Relaxed structures: Cu3Au(111) on ZnO(10−10) (wurtzite structure)

The metal film is strained to fit the substrate, and the learned potential PET-MAD placed it. DFT then relaxed the substrate's upper half and the film's two nearest planes, with the rest of the film rigid.

The substrate's slab alone (18 O and 18 Zn atoms), relaxed in r2SCAN+rVV10:
36
Lattice="0 5.1955 0 -9.6755 0 0 0 0 26.0184" pbc="T T F"
O -6.45 1.986 5.5
O -3.225 1.986 5.5
O 0 1.986 5.5
Zn -6.453 0.167 5.77
Zn -3.228 0.167 5.77
Zn -0.003 0.167 5.77
Zn -8.062 2.583 6.318
Zn -4.837 2.583 6.318
Zn -1.612 2.583 6.318
O -8.066 4.55 6.381
O -4.84 4.55 6.381
O -1.615 4.55 6.381
Zn -8.063 0.002 8.28
Zn -4.838 0.002 8.28
Zn -1.613 0.002 8.28
O -8.063 1.973 8.28
O -4.838 1.973 8.28
O -1.613 1.973 8.28
Zn -6.452 2.618 9.129
Zn -3.226 2.618 9.129
Zn -0.001 2.618 9.129
O -6.451 4.583 9.18
O -3.226 4.583 9.18
O -0.001 4.583 9.18
O -6.45 1.987 11.044
O -3.225 1.987 11.044
O 0 1.987 11.044
Zn -6.451 0.02 11.136
Zn -3.226 0.02 11.136
Zn -0.001 0.02 11.136
Zn -8.063 2.797 11.658
Zn -4.838 2.797 11.658
Zn -1.613 2.797 11.658
O -8.064 4.617 11.956
O -4.839 4.617 11.956
O -1.613 4.617 11.956

The strained film alone (8 Au and 24 Cu atoms), relaxed in r2SCAN+rVV10:
32
Lattice="0 5.1955 0 -9.6755 0 0 0 0 26.0184" pbc="T T F"
Au -2.248 0.598 14.346
Au -7.086 3.196 14.345
Cu -6.949 0.598 14.434
Cu -4.705 1.85 14.437
Cu -9.543 1.944 14.437
Cu -2.111 3.196 14.434
Cu -9.543 4.448 14.437
Cu -4.705 4.542 14.437
Au -8.603 0.598 16.459
Cu -3.768 0.598 16.475
Cu -6.202 1.912 16.484
Cu -1.364 1.883 16.485
Cu -8.606 3.196 16.475
Au -3.765 3.196 16.459
Cu -6.202 4.48 16.485
Cu -1.364 4.509 16.484
Au -5.325 0.6 18.559
Cu -0.487 0.6 18.559
Cu -7.744 1.898 18.559
Cu -2.906 1.898 18.559
Cu -5.325 3.197 18.559
Au -0.487 3.197 18.559
Cu -7.744 4.496 18.559
Cu -2.906 4.496 18.559
Cu -6.937 0.6 20.704
Au -2.1 0.6 20.704
Cu -9.356 1.898 20.704
Cu -4.519 1.898 20.704
Au -6.937 3.197 20.704
Cu -2.1 3.197 20.704
Cu -9.356 4.496 20.704
Cu -4.519 4.496 20.704
